Relaxed structures: Li2SrSe2

In Li2SrSe2, every Sr atom was replaced by Ca or Ba. Each began in the structure of Li2SrSe2, and the atoms and the lattice relaxed within its symmetry.

Li2SrSe2 (P-3m1), relaxed in PBEsol+D3(BJ) (GPAW):
{"group": "P-3m1", "cell": {"a": 4.222, "c": 6.995}, "sites": [["Li", "2d", "1/3", "2/3", 0.379], ["Se", "2d", "1/3", "2/3", 0.7409], ["Sr", "1a", 0, 0, 0]]}

Li2SrSe2 (P-3m1), relaxed in r2SCAN+rVV10 (VASP):
{"group": "P-3m1", "cell": {"a": 4.307, "c": 7.13}, "sites": [["Li", "2d", "1/3", "2/3", 0.3798], ["Se", "2d", "1/3", "2/3", 0.74], ["Sr", "1a", 0, 0, 0]]}

Li2CaSe2 (P-3m1), relaxed in PBEsol (Quantum ESPRESSO):
{"group": "P-3m1", "cell": {"a": 4.17, "c": 6.839}, "sites": [["Ca", "1a", 0, 0, 0], ["Li", "2d", "1/3", "2/3", 0.3748], ["Se", "2d", "1/3", "2/3", 0.7521]]}

Li2CaSe2 (P-3m1), relaxed in PBEsol+D3(BJ) (GPAW):
{"group": "P-3m1", "cell": {"a": 4.113, "c": 6.747}, "sites": [["Ca", "1a", 0, 0, 0], ["Li", "2d", "1/3", "2/3", 0.3753], ["Se", "2d", "1/3", "2/3", 0.7517]]}

Li2CaSe2 (P-3m1), relaxed in r2SCAN+rVV10 (VASP):
{"group": "P-3m1", "cell": {"a": 4.194, "c": 6.877}, "sites": [["Ca", "1a", 0, 0, 0], ["Li", "2d", "1/3", "2/3", 0.3752], ["Se", "2d", "1/3", "2/3", 0.7505]]}

Li2BaSe2 (P-3m1), relaxed in PBEsol+D3(BJ) (GPAW):
{"group": "P-3m1", "cell": {"a": 4.343, "c": 7.291}, "sites": [["Ba", "1a", 0, 0, 0], ["Li", "2d", "1/3", "2/3", 0.3827], ["Se", "2d", "1/3", "2/3", 0.7293]]}

Li2BaSe2 (P-3m1), relaxed in r2SCAN+rVV10 (VASP):
{"group": "P-3m1", "cell": {"a": 4.439, "c": 7.409}, "sites": [["Ba", "1a", 0, 0, 0], ["Li", "2d", "1/3", "2/3", 0.386], ["Se", "2d", "1/3", "2/3", 0.7296]]}

Li2BaSe2 (P-3m1), held on the lattice of Li2SrSe2, relaxed in r2SCAN (VASP):
{"group": "P-3m1", "cell": {"a": 4.331, "c": 7.133}, "sites": [["Ba", "1a", 0, 0, 0], ["Li", "2d", "1/3", "2/3", 0.3826], ["Se", "2d", "1/3", "2/3", 0.7268]]}

Li2BaSe2 (P-3m1), held on the lattice of Li2SrSe2, relaxed in PBEsol (Quantum ESPRESSO):
{"group": "P-3m1", "cell": {"a": 4.285, "c": 7.076}, "sites": [["Ba", "1a", 0, 0, 0], ["Li", "2d", "1/3", "2/3", 0.3805], ["Se", "2d", "1/3", "2/3", 0.7272]]}

Li2BaSe2 (P-3m1), held on the lattice of Li2SrSe2, relaxed in PBEsol+D3(BJ) (GPAW):
{"group": "P-3m1", "cell": {"a": 4.223, "c": 6.995}, "sites": [["Ba", "1a", 0, 0, 0], ["Li", "2d", "1/3", "2/3", 0.3791], ["Se", "2d", "1/3", "2/3", 0.7259]]}

Li2BaSe2 (P-3m1), held on the lattice of Li2SrSe2, relaxed in r2SCAN+rVV10 (VASP):
{"group": "P-3m1", "cell": {"a": 4.308, "c": 7.127}, "sites": [["Ba", "1a", 0, 0, 0], ["Li", "2d", "1/3", "2/3", 0.3818], ["Se", "2d", "1/3", "2/3", 0.7263]]}
